Relaxed point defects in HgGa4P4Se (R3m)

Each is one defect in a periodic cell, named by the atoms that it adds and removes. Nearby atoms may have rearranged, and its site needn't be the most stable one. Unless it was free, the lattice is the bulk crystal's, which may come from another functional.

Mn in place of one Ga atom (Ga27Hg7MnP28Se7, atomic moments summing to 3.7 μB), relaxed in r2SCAN:
70
Lattice="-7.8072 -6.7612 0 1.9518 -10.1418 0 0 -2.2537 16.424" pbc="T T T"
Hg -3.929 -13.491 0.01
Hg -5.871 -10.146 0.03
Hg 0.001 -6.757 0.026
P -5.86 -16.899 2.433
P -3.909 -13.515 2.445
P -1.954 -10.134 2.431
P -3.911 -6.756 2.437
P -1.958 -3.379 2.429
P -5.864 -10.135 2.46
P -0.01 -6.76 2.455
Ga -5.852 -14.651 3.199
Ga -3.897 -11.264 3.199
Ga 0.002 -11.271 3.187
Ga -5.854 -7.883 3.203
Ga -1.956 -7.891 3.202
Ga -3.902 -4.504 3.191
Ga -0.004 -4.509 3.202
P -5.86 -14.644 5.565
P -3.911 -11.264 5.565
P -0.002 -11.259 5.553
P -5.862 -7.879 5.567
P -1.965 -7.887 5.568
P -3.912 -4.5 5.556
P -0.008 -4.509 5.563
Ga -3.899 -15.773 6.341
Ga -5.854 -12.396 6.344
Ga -1.943 -12.392 6.323
Ga -3.907 -9.018 6.34
Ga 0.001 -9.012 6.337
Ga -1.958 -5.633 6.328
Ga 0.002 -2.258 6.322
P -3.911 -15.775 8.7
P -5.861 -12.404 8.707
P -1.945 -12.386 8.68
P -3.912 -9.015 8.705
P -0.004 -9.008 8.699
P -1.964 -5.63 8.685
P -0.003 -2.263 8.678
Ga -5.855 -16.922 9.454
Ga -3.88 -13.52 9.463
Ga -5.854 -10.154 9.465
Ga -1.947 -10.142 9.462
Ga -3.903 -6.76 9.466
Ga -0.014 -6.758 9.481
Ga -1.945 -3.383 9.46
P -5.855 -16.922 11.801
P -3.869 -13.527 11.81
P -5.845 -10.17 11.833
P -1.956 -10.121 11.831
P -3.941 -6.756 11.833
P -0.02 -6.765 11.828
P -1.934 -3.359 11.831
Ga -1.934 -14.631 12.546
Ga -5.883 -7.908 12.545
Ga -1.969 -7.859 12.542
Ga -0.003 -4.525 12.545
Mn -5.835 -14.662 12.597
Ga -3.882 -11.292 12.552
Ga 0.008 -11.247 12.552
Se -5.866 -14.641 15.013
Se -1.951 -14.647 14.97
Se -3.917 -11.29 14.976
Se 0.022 -11.25 14.974
Se -5.847 -7.868 14.969
Se -1.951 -7.907 14.965
Se 0.001 -4.517 14.968
Hg -1.931 -12.393 16.415
Hg -7.777 -9.027 16.419
Hg -3.91 -9.029 16.422
Hg -1.958 -5.658 16.415

Mn in place of one Ga atom (Ga27Hg7MnP28Se7, charge -2, atomic moments summing to 3.9 μB), loosely relaxed in r2SCAN:
70
Lattice="-7.8072 -6.7612 0 1.9518 -10.1418 0 0 -2.2537 16.424" pbc="T T T"
Hg -3.93 -13.491 0.031
Hg -5.874 -10.206 0.014
Hg 0.013 -6.768 0.03
P -5.867 -16.883 2.431
P -1.962 -10.13 2.428
P -3.914 -6.748 2.434
P -1.959 -3.371 2.431
P -3.909 -13.506 2.468
P -5.869 -10.117 2.457
P -0.02 -6.753 2.468
Ga -5.857 -14.639 3.207
Ga 0 -11.26 3.181
Ga -3.904 -11.249 3.204
Ga -5.861 -7.863 3.199
Ga -1.961 -7.886 3.201
Ga -3.9 -4.499 3.191
Ga -0.002 -4.495 3.205
P 0.003 -11.272 5.545
P -5.855 -14.656 5.567
P -3.904 -11.278 5.566
P -5.86 -7.892 5.563
P -1.959 -7.906 5.567
P -3.909 -4.514 5.555
P -0.004 -4.524 5.563
Ga -3.897 -15.784 6.347
Ga -5.848 -12.406 6.346
Ga -1.936 -12.402 6.324
Ga -3.905 -9.028 6.345
Ga 0.01 -9.026 6.343
Ga -1.953 -5.65 6.326
Ga 0.004 -2.272 6.323
P -3.919 -15.769 8.711
P -5.86 -12.401 8.709
P -1.946 -12.379 8.68
P -3.911 -9.008 8.71
P -0.003 -9.006 8.707
P -1.974 -5.624 8.682
P -0.002 -2.266 8.681
Ga -5.858 -16.928 9.483
Ga -3.877 -13.507 9.482
Ga -5.85 -10.152 9.475
Ga -1.945 -10.133 9.475
Ga -3.908 -6.752 9.479
Ga -0.019 -6.749 9.481
Ga -1.949 -3.376 9.467
P -5.861 -16.942 11.818
P -3.87 -13.491 11.814
P -5.828 -10.173 11.828
P -1.93 -10.095 11.826
P -3.944 -6.76 11.833
P -0.022 -6.73 11.816
P -1.951 -3.374 11.821
Ga -1.953 -14.628 12.541
Ga -3.846 -11.273 12.54
Ga 0.016 -11.269 12.538
Ga -5.884 -7.923 12.538
Ga -1.951 -7.835 12.541
Ga 0.001 -4.507 12.545
Mn -5.842 -14.654 12.559
Se -5.867 -14.676 15.033
Se -1.956 -14.676 14.965
Se -3.924 -11.29 14.961
Se -0.012 -11.261 14.96
Se -5.844 -7.862 14.96
Se -1.946 -7.909 14.963
Se 0.013 -4.499 14.966
Hg -5.84 -19.133 16.4
Hg -1.955 -12.42 16.4
Hg -3.916 -9.044 16.408
Hg -1.935 -5.659 16.404

Mn in place of one Ga atom (Ga27Hg7MnP28Se7, charge -1, atomic moments summing to 4.4 μB), relaxed in r2SCAN:
70
Lattice="-7.8072 -6.7612 0 1.9518 -10.1418 0 0 -2.2537 16.424" pbc="T T T"
Hg -3.941 -13.48 0.02
Hg -5.874 -10.189 0.022
Hg 0.025 -6.755 0.023
P -5.861 -16.895 2.428
P -1.961 -10.137 2.43
P -3.911 -6.758 2.434
P -1.957 -3.374 2.429
P -3.906 -13.519 2.455
P -5.864 -10.132 2.458
P -0.009 -6.757 2.459
Ga -5.853 -14.653 3.199
Ga -3.901 -11.267 3.199
Ga 0.003 -11.266 3.184
Ga -5.855 -7.88 3.195
Ga -1.953 -7.892 3.193
Ga -3.896 -4.508 3.191
Ga -0.003 -4.506 3.203
P -5.861 -14.646 5.565
P -3.907 -11.261 5.565
P -0.003 -11.262 5.553
P -5.86 -7.884 5.563
P -1.959 -7.885 5.562
P -3.911 -4.501 5.56
P -0.009 -4.505 5.567
Ga -3.902 -15.777 6.336
Ga -5.852 -12.395 6.333
Ga -1.943 -12.392 6.326
Ga -3.901 -9.015 6.336
Ga 0.004 -9.015 6.334
Ga -1.957 -5.635 6.328
Ga 0.002 -2.255 6.327
P -3.911 -15.77 8.692
P -5.858 -12.404 8.69
P -1.939 -12.385 8.68
P -3.91 -9.014 8.696
P -0.003 -9.011 8.69
P -1.97 -5.629 8.682
P 0.002 -2.264 8.681
Ga -5.853 -16.923 9.465
Ga -3.877 -13.513 9.471
Ga -5.85 -10.158 9.463
Ga -1.943 -10.139 9.466
Ga -3.908 -6.76 9.466
Ga -0.013 -6.756 9.469
Ga -1.942 -3.382 9.462
P -5.856 -16.943 11.809
P -3.87 -13.497 11.814
P -5.849 -10.166 11.826
P -1.938 -10.119 11.828
P -3.932 -6.76 11.828
P -0.028 -6.748 11.813
P -1.948 -3.376 11.823
Mn -5.845 -14.658 12.571
Ga -1.949 -14.636 12.556
Ga -3.866 -11.275 12.558
Ga 0.021 -11.271 12.558
Ga -5.877 -7.916 12.559
Ga -1.956 -7.858 12.56
Ga -0.004 -4.522 12.558
Se -5.869 -14.652 15.023
Se -1.951 -14.656 14.982
Se -3.925 -11.277 14.983
Se -0.008 -11.263 14.983
Se -5.843 -7.862 14.984
Se -1.953 -7.906 14.985
Se 0.003 -4.5 14.983
Hg -1.956 -12.4 16.407
Hg -7.79 -9.003 16.404
Hg -3.916 -9.036 16.414
Hg -1.947 -5.657 16.406

Mn in place of one Ga atom (Ga27Hg7MnP28Se7, charge +1, atomic moments summing to 3 μB), relaxed in r2SCAN:
70
Lattice="-7.8072 -6.7612 0 1.9518 -10.1418 0 0 -2.2537 16.424" pbc="T T T"
Hg -3.844 -13.554 0.031
Hg -5.852 -10.123 0.039
Hg -1.918 -10.087 0.015
Hg -7.784 -6.832 0.019
Hg -3.913 -6.776 0.005
Hg -0.007 -6.801 0.035
Hg -2.007 -3.4 0.001
P -5.857 -16.907 2.449
P -1.955 -10.127 2.446
P -3.914 -6.752 2.443
P -1.969 -3.377 2.436
P -3.922 -13.506 2.457
P -5.865 -10.142 2.463
P -0.005 -6.757 2.459
Ga -5.855 -14.657 3.208
Ga -3.897 -11.257 3.208
Ga -0.001 -11.272 3.195
Ga -5.851 -7.889 3.212
Ga -1.958 -7.883 3.209
Ga -3.908 -4.502 3.202
Ga -0.011 -4.507 3.201
P -5.858 -14.645 5.571
P -3.907 -11.263 5.571
P -0.005 -11.26 5.557
P -5.859 -7.88 5.574
P -1.964 -7.883 5.571
P -3.913 -4.499 5.565
P -0.012 -4.504 5.562
Ga -3.897 -15.775 6.339
Ga -5.855 -12.391 6.329
Ga -1.943 -12.393 6.325
Ga -3.904 -9.016 6.34
Ga 0 -9.014 6.326
Ga -1.954 -5.633 6.325
Ga 0 -2.255 6.317
P -3.907 -15.774 8.702
P -5.858 -12.391 8.691
P -1.942 -12.388 8.687
P -3.909 -9.012 8.706
P -0.004 -9.018 8.686
P -1.957 -5.627 8.691
P -0.007 -2.26 8.676
Ga -5.854 -16.917 9.436
Ga -3.889 -13.517 9.438
Ga 0.004 -6.768 9.435
Ga -5.857 -10.143 9.451
Ga -1.948 -10.143 9.455
Ga -3.895 -6.76 9.46
Ga -1.942 -3.383 9.462
P -5.876 -16.892 11.791
P -3.912 -13.517 11.793
P -5.854 -10.139 11.824
P -1.96 -10.135 11.828
P -3.916 -6.759 11.833
P 0.014 -6.776 11.797
P -1.94 -3.374 11.839
Ga -1.964 -14.635 12.547
Ga -3.903 -11.277 12.548
Ga -5.88 -7.877 12.545
Mn -5.846 -14.657 12.613
Ga 0.005 -11.253 12.554
Ga -1.949 -7.884 12.555
Ga 0.015 -4.516 12.555
Se -5.851 -14.65 14.941
Se -1.981 -14.599 14.969
Se -3.92 -11.283 14.97
Se 0.05 -11.268 14.972
Se -5.878 -7.875 14.968
Se -1.929 -7.908 14.974
Se -0.005 -4.559 14.973
